Relaxed structures: P6322 Ni3N(11-21) on I4/mmm TiAl3(101)

2 cells of Ni3N(11-21) on 4 of TiAl3(101), with [1-100] along [010]; the film is strained by −2.6% and −3.6% in the plane and +3.2% along its normal. The learned potential PET-MAD placed the film on the substrate, for up to three pairs of terminations. DFT then relaxed up to 6 Å on each side of the interface, with the rest of the substrate held and the rest of the film rigid, and the same atoms of each slab alone.

The interface (48 Al, 24 N, 72 Ni and 16 Ti atoms), relaxed in r2SCAN+rVV10:
160
Lattice="-7.6313 0 0 0 -9.3611 0 0 0 40.32" pbc="T T F"
Al -5.727 -5.82 7.32
Al -1.911 -5.82 7.32
Al -3.819 -1.14 7.32
Al -0.004 -1.14 7.32
Al -3.818 -7.5 8.063
Al -0.003 -7.5 8.063
Al -5.726 -2.82 8.063
Al -1.911 -2.82 8.063
Ti -5.726 -9.353 8.9
Ti -1.91 -9.353 8.9
Ti -3.818 -4.673 8.9
Ti -0.002 -4.673 8.9
Al -5.726 -6.633 9.829
Al -1.91 -6.633 9.829
Al -3.818 -1.953 9.829
Al -0.003 -1.953 9.829
Al -3.817 -8.585 10.67
Al -0.002 -8.585 10.67
Al -5.725 -3.905 10.67
Al -1.909 -3.905 10.67
Al -3.818 -5.838 11.532
Al -0.003 -5.838 11.532
Al -5.726 -1.157 11.532
Al -1.91 -1.157 11.532
Ti -5.723 -7.791 12.395
Ti -1.908 -7.791 12.395
Ti -3.816 -3.111 12.395
Ti 0 -3.111 12.395
Al -5.723 -5.062 13.266
Al -1.908 -5.062 13.266
Al -3.816 -0.381 13.266
Al 0 -0.381 13.266
Al -3.816 -7.013 14.137
Al 0 -7.013 14.137
Al -5.723 -2.333 14.137
Al -1.908 -2.333 14.137
Al -5.713 -8.961 14.994
Al -1.906 -8.954 15.013
Al -7.624 -4.281 15.004
Al -3.828 -4.282 14.989
Ti -0.002 -1.537 15.849
Ti -5.729 -6.228 15.887
Ti -1.899 -6.216 15.863
Ti -3.803 -1.536 15.88
Al -7.591 -8.182 16.729
Al -5.715 -3.487 16.741
Al -1.931 -3.502 16.691
Al -3.824 -8.172 16.755
Al -7.614 -5.419 17.633
Al -3.837 -5.412 17.594
Al -5.718 -0.722 17.591
Al -1.881 -0.698 17.64
Al -1.859 -7.423 18.389
Al -3.79 -2.714 18.416
Al -0.052 -2.731 18.36
Al -5.715 -7.393 18.495
Ti -1.979 -4.601 19.384
Ti -7.442 -9.281 19.562
Ti -5.7 -4.76 19.625
Ti -3.88 -0.053 19.574
Al -3.633 -6.599 20.018
Al -5.836 -2.076 19.951
Al -0.163 -6.514 20.125
Al -1.816 -1.825 20.062
Ni -3.9 -3.058 20.863
Ni -5.686 -7.584 20.968
N -2.98 -4.707 21.058
N -6.868 -9.086 21.567
Ni -0.764 -8.104 21.741
Ni -5.317 -0.681 21.685
Ni -3.178 -8.058 21.756
Ni -1.645 -3.467 21.756
Ni -0.279 -1.255 21.84
Ni -1.821 -5.918 21.914
Ni -6.306 -3.24 21.902
Ni -6.895 -5.598 22.033
Ni -4.381 -5.574 22.014
Ni -2.896 -1.039 21.973
N -4.416 -7.319 22.822
N -0.281 -2.816 22.799
Ni -6.859 -9.015 23.562
Ni -4.41 -2.237 23.625
Ni -4.353 -9.014 23.716
Ni -1.78 -9.038 23.743
Ni -2.941 -4.356 23.789
Ni -0.531 -4.359 23.773
N -6.888 -5.637 23.923
Ni -5.551 -4.397 23.855
N -3.072 -0.992 23.875
Ni -0.597 -6.874 23.956
Ni -3.078 -6.803 24.034
Ni -1.694 -2.187 24.002
Ni -5.611 -6.913 24.102
Ni -6.802 -2.132 24.105
N -0.433 -8.489 24.867
N -4.21 -3.688 24.854
Ni -5.535 -0.676 25.721
Ni -3.027 -0.745 25.729
Ni -6.813 -5.424 25.792
Ni -4.302 -5.362 25.797
Ni -1.72 -5.387 25.762
Ni -0.524 -0.725 25.782
N -3.021 -6.651 25.936
N -6.813 -1.956 25.951
Ni -6.828 -7.905 26.119
Ni -4.331 -7.909 26.077
Ni -1.726 -7.929 26.116
Ni -5.494 -3.208 26.125
Ni -2.963 -3.187 26.127
Ni -0.5 -3.228 26.079
N -0.447 -4.837 26.982
N -4.263 -0.157 26.982
Ni -2.984 -6.476 27.822
Ni -5.535 -6.43 27.8
Ni -6.799 -1.795 27.822
Ni -1.72 -1.749 27.8
Ni -0.509 -6.451 27.866
Ni -4.325 -1.771 27.866
N -6.822 -7.716 28.002
N -3.006 -3.035 28.002
Ni -0.51 -8.977 28.141
Ni -4.325 -4.296 28.141
Ni -5.541 -9.002 28.219
Ni -2.989 -8.95 28.196
Ni -6.804 -4.269 28.196
Ni -1.725 -4.321 28.219
N -4.248 -5.91 29.041
N -0.433 -1.229 29.041
Ni -1.726 -7.497 29.84
Ni -5.541 -2.817 29.84
Ni -6.816 -7.552 29.864
Ni -4.345 -7.525 29.932
Ni -3 -2.872 29.864
Ni -0.529 -2.845 29.932
N -3.015 -8.777 30.076
N -6.831 -4.097 30.076
Ni -0.525 -5.353 30.214
Ni -4.341 -0.672 30.214
Ni -5.525 -5.365 30.257
Ni -3 -5.329 30.282
Ni -1.709 -0.685 30.257
Ni -6.816 -0.649 30.282
N -0.449 -6.989 31.146
N -4.264 -2.308 31.146
Ni -3.003 -8.651 31.976
Ni -5.554 -8.571 32.05
Ni -0.515 -8.597 32.005
Ni -6.819 -3.97 31.976
Ni -4.331 -3.917 32.005
Ni -1.738 -3.891 32.05
Ni -6.722 -6.368 32.125
Ni -2.906 -1.688 32.125
Ni -1.787 -6.443 32.224
N -3.053 -5.166 32.204
Ni -5.602 -1.762 32.224
N -6.868 -0.485 32.204
Ni -4.318 -6.461 32.331
Ni -0.502 -1.781 32.331
N -4.22 -8.041 33.065
N -0.404 -3.36 33.065

The strained slab of P6322 Ni3N(11-21) alone (24 N and 72 Ni atoms), relaxed in r2SCAN+rVV10:
96
Lattice="-7.6313 0 0 0 -9.3611 0 0 0 25.6" pbc="T T F"
N -6.844 -9.221 7.068
Ni -5.606 -7.923 7.113
N -3.029 -4.54 7.068
Ni -1.79 -3.243 7.113
Ni -2.838 -8.027 7.209
Ni -0.457 -7.935 7.185
Ni -6.653 -3.347 7.209
Ni -4.272 -3.254 7.185
Ni -4.321 -5.766 7.332
Ni -0.505 -1.085 7.332
Ni -1.76 -5.796 7.448
Ni -5.576 -1.115 7.448
Ni -6.879 -5.796 7.485
Ni -3.063 -1.115 7.485
N -4.215 -7.392 8.14
N -0.399 -2.711 8.14
Ni -6.78 -9.026 9.1
Ni -4.32 -9.007 9.115
Ni -1.7 -9.017 9.109
Ni -5.515 -4.337 9.11
Ni -2.965 -4.345 9.1
Ni -0.504 -4.326 9.115
N -6.828 -5.601 9.283
N -3.012 -0.92 9.283
Ni -0.531 -6.851 9.41
Ni -4.347 -2.171 9.41
Ni -5.524 -6.865 9.463
Ni -2.999 -6.811 9.473
Ni -1.708 -2.185 9.463
Ni -6.815 -2.13 9.473
N -0.406 -8.474 10.314
N -4.222 -3.794 10.314
Ni -1.713 -5.374 11.149
Ni -5.529 -0.694 11.149
Ni -6.804 -5.414 11.166
Ni -4.315 -5.406 11.203
Ni -2.989 -0.734 11.166
Ni -0.499 -0.725 11.203
N -2.999 -6.663 11.348
N -6.815 -1.982 11.348
Ni -6.79 -7.894 11.541
Ni -4.314 -7.922 11.481
Ni -1.7 -7.929 11.539
Ni -5.516 -3.249 11.539
Ni -2.974 -3.214 11.541
Ni -0.498 -3.241 11.481
N -0.435 -4.847 12.393
N -4.25 -0.166 12.393
Ni -2.971 -6.486 13.233
Ni -5.523 -6.44 13.212
Ni -6.787 -1.805 13.233
Ni -1.707 -1.759 13.212
Ni -0.497 -6.461 13.277
Ni -4.312 -1.781 13.277
N -6.809 -7.726 13.414
N -2.994 -3.045 13.414
Ni -5.528 -9.011 13.631
Ni -2.976 -8.96 13.607
Ni -0.497 -8.987 13.553
Ni -6.792 -4.279 13.607
Ni -4.313 -4.306 13.553
Ni -1.713 -4.331 13.631
N -4.236 -5.92 14.452
N -0.42 -1.239 14.452
Ni -6.803 -7.562 15.276
Ni -4.333 -7.535 15.344
Ni -1.713 -7.507 15.251
Ni -2.987 -2.881 15.276
Ni -0.517 -2.855 15.344
Ni -5.529 -2.827 15.251
N -3.003 -8.787 15.488
N -6.818 -4.107 15.488
Ni -0.513 -5.363 15.625
Ni -4.328 -0.682 15.625
Ni -5.512 -5.375 15.669
Ni -2.988 -5.339 15.694
Ni -6.803 -0.658 15.694
Ni -1.696 -0.695 15.669
N -0.436 -6.999 16.558
N -4.252 -2.318 16.558
Ni -2.991 -8.661 17.388
Ni -0.503 -8.607 17.416
Ni -6.806 -3.98 17.388
Ni -4.319 -3.927 17.416
Ni -5.541 -8.581 17.461
Ni -6.709 -6.378 17.536
Ni -1.726 -3.901 17.461
Ni -2.893 -1.697 17.536
Ni -1.774 -6.453 17.636
N -3.04 -5.175 17.616
Ni -5.59 -1.772 17.636
N -6.856 -0.495 17.616
Ni -4.305 -6.471 17.742
Ni -0.489 -1.791 17.742
N -4.207 -8.051 18.477
N -0.391 -3.37 18.477

The interface (48 Al, 24 N, 72 Ni and 16 Ti atoms), relaxed in r2SCAN+rVV10:
160
Lattice="-7.6313 0 0 0 -9.3611 0 0 0 38.4" pbc="T T F"
Al -5.727 -5.82 6.716
Al -1.911 -5.82 6.716
Al -3.819 -1.14 6.716
Al -0.004 -1.14 6.716
Al -3.818 -7.5 7.459
Al -0.003 -7.5 7.459
Al -5.726 -2.82 7.459
Al -1.911 -2.82 7.459
Ti -5.726 -9.353 8.296
Ti -1.91 -9.353 8.296
Ti -3.818 -4.673 8.296
Ti -0.002 -4.673 8.296
Al -5.726 -6.633 9.225
Al -1.91 -6.633 9.225
Al -3.818 -1.953 9.225
Al -0.003 -1.953 9.225
Al -3.817 -8.585 10.066
Al -0.002 -8.585 10.066
Al -5.725 -3.905 10.066
Al -1.909 -3.905 10.066
Al -3.818 -5.838 10.928
Al -0.003 -5.838 10.928
Al -5.726 -1.157 10.928
Al -1.91 -1.157 10.928
Ti -5.723 -7.791 11.791
Ti -1.908 -7.791 11.791
Ti -3.816 -3.111 11.791
Ti 0 -3.111 11.791
Al -5.723 -5.062 12.662
Al -1.908 -5.062 12.662
Al -3.816 -0.381 12.662
Al 0 -0.381 12.662
Al -3.816 -7.013 13.533
Al 0 -7.013 13.533
Al -5.723 -2.333 13.533
Al -1.908 -2.333 13.533
Al -5.73 -8.961 14.39
Al -1.906 -8.961 14.401
Al -7.621 -4.283 14.383
Al -3.823 -4.279 14.399
Ti -5.729 -6.229 15.257
Ti -1.906 -6.226 15.277
Ti -7.628 -1.548 15.258
Ti -3.817 -1.54 15.272
Al -3.823 -8.174 16.121
Al -0.006 -8.182 16.135
Al -5.737 -3.495 16.142
Al -1.883 -3.495 16.109
Al -7.599 -5.425 16.996
Al -3.838 -5.421 16.977
Al -1.886 -0.775 17.011
Al -5.761 -0.725 16.992
Al -3.781 -2.786 17.826
Al -1.912 -7.453 17.866
Al -5.743 -7.375 17.857
Al -0.005 -2.663 17.875
Ti -3.845 -9.356 18.767
Ti -1.867 -4.651 18.762
Ti -0.017 -9.347 18.904
Ti -5.716 -4.685 18.886
Al -0.068 -6.659 19.51
Al -3.773 -6.553 19.453
Al -5.603 -2.02 19.458
Al -2.038 -1.879 19.561
N -0.766 -5.009 20.273
N -4.902 -0.427 20.281
Ni -2.027 -8.15 20.468
Ni -3.706 -3.563 20.465
Ni -4.796 -8.132 21.072
Ni -1.127 -3.4 21.151
Ni -7.249 -8.106 21.272
Ni -2.228 -5.591 21.316
Ni -6.067 -3.453 21.268
N -3.42 -6.964 21.387
Ni -4.771 -5.62 21.442
Ni -3.504 -1.022 21.396
Ni -0.983 -0.886 21.431
N -7.384 -2.226 21.469
Ni -7.272 -5.561 21.591
Ni -6.146 -0.889 21.554
N -1.073 -8.569 22.227
N -4.59 -3.957 22.225
Ni -6.004 -7.085 23.182
Ni -3.486 -7.043 23.203
Ni -1.014 -7.012 23.203
Ni -4.779 -2.394 23.196
Ni -2.176 -2.356 23.196
Ni -7.279 -2.384 23.273
N -3.495 -1.118 23.319
N -7.273 -5.79 23.433
Ni -4.831 -9.235 23.5
Ni -2.245 -9.173 23.512
Ni -3.441 -4.552 23.538
Ni -0.987 -4.535 23.539
Ni -7.385 -9.222 23.557
Ni -5.943 -4.539 23.556
N -4.749 -7.634 24.422
N -0.946 -2.938 24.451
Ni -6.033 -1.318 25.244
Ni -3.505 -1.293 25.222
Ni -7.285 -5.978 25.281
Ni -4.796 -6 25.285
Ni -2.209 -6.001 25.25
Ni -1.017 -1.301 25.305
N -3.502 -4.728 25.434
N -7.332 -0.046 25.427
Ni -3.476 -8.183 25.631
Ni -6.033 -8.145 25.641
Ni -1.009 -8.143 25.582
Ni -7.291 -3.491 25.645
Ni -4.817 -3.469 25.582
Ni -2.229 -3.448 25.656
N -0.938 -6.541 26.489
N -4.753 -1.861 26.489
Ni -6.026 -4.949 27.305
Ni -3.473 -4.899 27.328
Ni -2.211 -0.268 27.305
Ni -7.289 -0.219 27.328
Ni -1.001 -4.929 27.379
Ni -4.816 -0.248 27.379
N -3.497 -8.345 27.508
N -7.313 -3.664 27.508
Ni -4.819 -7.084 27.648
Ni -1.003 -2.404 27.648
Ni -7.297 -7.111 27.702
Ni -2.217 -7.056 27.726
Ni -6.033 -2.376 27.726
Ni -3.482 -2.43 27.702
N -4.739 -5.473 28.541
N -0.923 -0.792 28.541
Ni -6.024 -8.559 29.356
Ni -3.492 -8.506 29.37
Ni -1.032 -8.533 29.442
Ni -4.847 -3.853 29.442
Ni -2.208 -3.878 29.356
Ni -7.308 -3.825 29.37
N -7.324 -7.29 29.591
N -3.509 -2.609 29.591
Ni -1.007 -6.017 29.73
Ni -4.822 -1.337 29.73
Ni -6.018 -6.019 29.761
Ni -3.483 -6.041 29.771
Ni -7.299 -1.361 29.771
Ni -2.202 -1.338 29.761
N -4.735 -9.061 30.679
N -0.92 -4.38 30.679
Ni -7.373 -7.477 31.397
Ni -2.25 -7.488 31.402
Ni -6.065 -2.808 31.402
Ni -3.557 -2.797 31.397
Ni -4.829 -7.448 31.528
Ni -1.013 -2.768 31.528
Ni -7.174 -5.018 31.632
Ni -3.359 -0.337 31.632
N -3.526 -6.217 31.745
Ni -4.79 -4.931 31.683
Ni -2.273 -4.934 31.733
N -7.341 -1.537 31.745
Ni -6.089 -0.254 31.733
Ni -0.975 -0.251 31.683

The strained slab of P6322 Ni3N(11-21) alone (24 N and 72 Ni atoms), relaxed in r2SCAN+rVV10:
96
Lattice="-7.6313 0 0 0 -9.3611 0 0 0 25.6" pbc="T T F"
N -0.878 -5.061 7.131
N -4.693 -0.381 7.131
Ni -4.811 -8.171 7.854
Ni -2.273 -8.138 7.95
N -3.559 -6.875 7.948
Ni -6.089 -3.458 7.95
Ni -0.996 -3.491 7.854
N -7.375 -2.194 7.948
Ni -7.218 -8.064 8.039
Ni -3.402 -3.383 8.038
Ni -2.242 -5.607 8.072
Ni -6.058 -0.927 8.072
Ni -7.295 -5.664 8.216
Ni -4.812 -5.623 8.22
Ni -3.479 -0.983 8.216
Ni -0.996 -0.943 8.22
N -0.931 -8.676 9.019
N -4.746 -3.995 9.019
Ni -6.02 -7.071 9.93
Ni -3.484 -7.03 9.896
Ni -1.024 -7.039 9.947
Ni -4.84 -2.358 9.947
Ni -2.204 -2.39 9.93
Ni -7.299 -2.35 9.896
N -7.321 -5.8 10.119
N -3.505 -1.119 10.119
Ni -4.817 -9.219 10.235
Ni -1.002 -4.538 10.235
Ni -7.296 -9.259 10.303
Ni -2.211 -9.207 10.315
Ni -3.48 -4.579 10.303
Ni -6.026 -4.527 10.315
N -4.725 -7.607 11.134
N -0.91 -2.926 11.134
Ni -7.304 -5.981 11.993
Ni -4.813 -5.992 12.029
Ni -2.217 -6.013 11.978
Ni -6.032 -1.333 11.978
Ni -3.488 -1.3 11.993
Ni -0.997 -1.311 12.029
N -3.501 -4.729 12.169
N -7.316 -0.049 12.169
Ni -0.998 -8.15 12.316
Ni -4.814 -3.469 12.316
Ni -3.478 -8.179 12.361
Ni -6.022 -8.139 12.366
Ni -7.294 -3.498 12.361
Ni -2.206 -3.458 12.366
N -0.939 -6.542 13.22
N -4.754 -1.861 13.22
Ni -6.027 -4.949 14.037
Ni -2.212 -0.269 14.037
Ni -3.474 -4.9 14.06
Ni -1.002 -4.929 14.11
Ni -7.29 -0.219 14.06
Ni -4.817 -0.249 14.11
N -3.498 -8.345 14.239
N -7.314 -3.664 14.239
Ni -7.298 -7.111 14.434
Ni -4.82 -7.085 14.379
Ni -3.483 -2.43 14.434
Ni -1.004 -2.404 14.379
Ni -2.218 -7.057 14.457
Ni -6.034 -2.376 14.457
N -4.74 -5.473 15.273
N -0.924 -0.792 15.273
Ni -6.025 -8.56 16.088
Ni -3.493 -8.506 16.101
Ni -2.209 -3.879 16.088
Ni -7.309 -3.825 16.101
Ni -1.033 -8.534 16.174
Ni -4.848 -3.853 16.174
N -7.325 -7.29 16.322
N -3.51 -2.61 16.322
Ni -6.019 -6.019 16.492
Ni -3.484 -6.042 16.502
Ni -1.008 -6.018 16.462
Ni -7.3 -1.361 16.502
Ni -4.823 -1.337 16.462
Ni -2.203 -1.339 16.492
N -4.737 -9.062 17.41
N -0.921 -4.381 17.41
Ni -7.374 -7.478 18.129
Ni -2.251 -7.489 18.134
Ni -6.066 -2.808 18.134
Ni -3.558 -2.797 18.129
Ni -4.83 -7.449 18.259
Ni -1.014 -2.768 18.259
Ni -7.176 -5.018 18.363
Ni -4.792 -4.932 18.415
Ni -3.36 -0.338 18.363
Ni -0.976 -0.252 18.415
N -3.527 -6.218 18.477
Ni -2.274 -4.935 18.464
N -7.342 -1.537 18.477
Ni -6.09 -0.254 18.464

The interface (48 Al, 24 N, 72 Ni and 16 Ti atoms), relaxed in r2SCAN+rVV10:
160
Lattice="-7.6313 0 0 0 -9.3611 0 0 0 40.32" pbc="T T F"
Al -3.817 -9.027 7.377
Al -0.001 -9.027 7.377
Al -5.724 -4.346 7.377
Al -1.909 -4.346 7.377
Ti -3.817 -6.204 8.166
Ti -0.002 -6.204 8.166
Ti -5.725 -1.524 8.166
Ti -1.91 -1.524 8.166
Al -5.723 -8.14 8.988
Al -1.908 -8.14 8.988
Al -3.815 -3.459 8.988
Al 0 -3.459 8.988
Al -5.723 -5.446 9.922
Al -1.908 -5.446 9.922
Al -3.816 -0.765 9.922
Al 0 -0.765 9.922
Al -3.818 -7.393 10.761
Al -0.003 -7.393 10.761
Al -5.726 -2.712 10.761
Al -1.91 -2.712 10.761
Ti -5.724 -9.344 11.641
Ti -1.908 -9.344 11.641
Ti -3.816 -4.663 11.641
Ti 0 -4.663 11.641
Al -5.723 -6.617 12.498
Al -1.908 -6.617 12.498
Al -3.816 -1.937 12.498
Al 0 -1.937 12.498
Al -3.816 -8.569 13.369
Al 0 -8.569 13.369
Al -5.723 -3.888 13.369
Al -1.908 -3.888 13.369
Al -3.816 -5.84 14.24
Al 0 -5.84 14.24
Al -5.723 -1.159 14.24
Al -1.908 -1.159 14.24
Ti -5.724 -7.781 15.117
Ti -1.909 -7.774 15.118
Ti -7.63 -3.1 15.116
Ti -3.814 -3.119 15.114
Al -7.629 -0.341 15.938
Al -5.716 -5.084 15.989
Al -1.915 -5.085 15.984
Al -3.82 -0.379 15.977
Al -5.682 -2.323 16.818
Al -1.943 -2.307 16.822
Al -7.628 -6.976 16.928
Al -3.821 -7.03 16.878
Al -5.717 -8.932 17.723
Al -1.916 -8.922 17.692
Al -0.012 -4.303 17.654
Al -3.81 -4.245 17.666
Ti -7.611 -1.535 18.33
Ti -3.822 -1.638 18.731
Ti -5.54 -6.202 18.76
Ti -2.095 -6.219 18.759
Al -7.6 -8.039 19.493
Al -6.013 -3.375 19.466
Al -1.563 -3.311 19.506
Al -3.846 -8.384 19.629
Al -1.632 -0.657 20.072
Al -0.079 -5.42 20.227
Al -3.74 -4.324 20.217
Al -5.988 -0.686 20.186
Ni -3.62 -6.654 21.171
Ni -7.598 -2.406 21.175
Ni -1.263 -7.157 21.41
Ni -6.324 -7.017 21.405
Ni -5.066 -2.391 21.545
Ni -2.688 -2.359 21.542
Ni -7.607 -9.209 21.779
Ni -1.609 -4.586 21.768
Ni -6.334 -4.498 21.821
N -1.3 -1.149 21.942
Ni -2.661 -9.17 21.962
Ni -5.036 -9.027 21.97
N -5.064 -5.838 21.968
Ni -3.975 -4.458 22.421
N -2.642 -7.484 22.678
N -6.477 -2.842 22.708
Ni -0.097 -5.931 23.433
Ni -3.939 -1.269 23.611
Ni -6.514 -1.223 23.581
Ni -2.649 -5.973 23.698
N -1.394 -4.655 23.703
Ni -1.372 -1.236 23.733
N -5.214 -9.313 23.819
Ni -5.215 -5.99 23.765
Ni -6.582 -8.09 23.877
Ni -0.124 -3.393 23.911
Ni -3.895 -8.063 23.987
Ni -1.4 -8.096 23.97
Ni -2.664 -3.381 24.022
Ni -5.285 -3.367 24.055
N -6.587 -6.493 24.836
N -2.706 -1.773 24.897
Ni -6.584 -4.862 25.718
Ni -3.967 -4.861 25.673
Ni -1.43 -4.835 25.663
Ni -0.146 -0.167 25.677
Ni -5.251 -0.144 25.682
Ni -2.762 -0.159 25.751
N -1.45 -8.269 25.865
N -5.277 -3.596 25.902
Ni -2.772 -7.012 26.027
Ni -6.591 -2.322 26.011
Ni -5.271 -7.032 26.07
Ni -0.185 -6.985 26.08
Ni -3.989 -2.309 26.097
Ni -1.419 -2.349 26.083
N -2.698 -5.396 26.923
N -6.513 -0.716 26.923
Ni -3.97 -8.484 27.742
Ni -0.154 -3.803 27.742
Ni -6.575 -8.462 27.807
Ni -1.418 -8.438 27.763
Ni -5.234 -3.757 27.763
Ni -2.76 -3.782 27.807
N -5.256 -7.198 27.944
N -1.441 -2.518 27.944
Ni -1.423 -5.964 28.137
Ni -6.576 -5.937 28.083
Ni -5.239 -1.283 28.137
Ni -2.76 -1.256 28.083
Ni -3.975 -5.912 28.161
Ni -0.16 -1.232 28.161
N -2.683 -9.004 28.982
N -6.498 -4.324 28.982
Ni -5.25 -7.362 29.806
Ni -0.16 -7.416 29.781
Ni -3.976 -2.736 29.781
Ni -1.434 -2.681 29.806
Ni -2.78 -7.388 29.874
Ni -6.595 -2.708 29.874
N -1.45 -6.137 30.018
N -5.265 -1.456 30.018
Ni -5.25 -4.904 30.224
Ni -2.775 -4.88 30.155
Ni -0.143 -4.868 30.199
Ni -6.591 -0.2 30.155
Ni -3.959 -0.188 30.199
Ni -1.435 -0.224 30.224
N -6.515 -7.925 31.088
N -2.699 -3.244 31.088
Ni -6.581 -6.316 31.946
Ni -1.438 -6.263 31.918
Ni -5.253 -1.583 31.918
Ni -2.766 -1.636 31.946
Ni -3.988 -6.343 31.991
Ni -0.173 -1.662 31.991
Ni -5.156 -8.546 32.066
N -5.303 -5.068 32.146
Ni -1.341 -3.865 32.066
N -1.487 -0.387 32.146
Ni -0.221 -8.471 32.166
Ni -4.037 -3.791 32.166
Ni -2.752 -8.453 32.272
Ni -6.568 -3.772 32.272
N -2.654 -6.873 33.006
N -6.47 -2.192 33.006
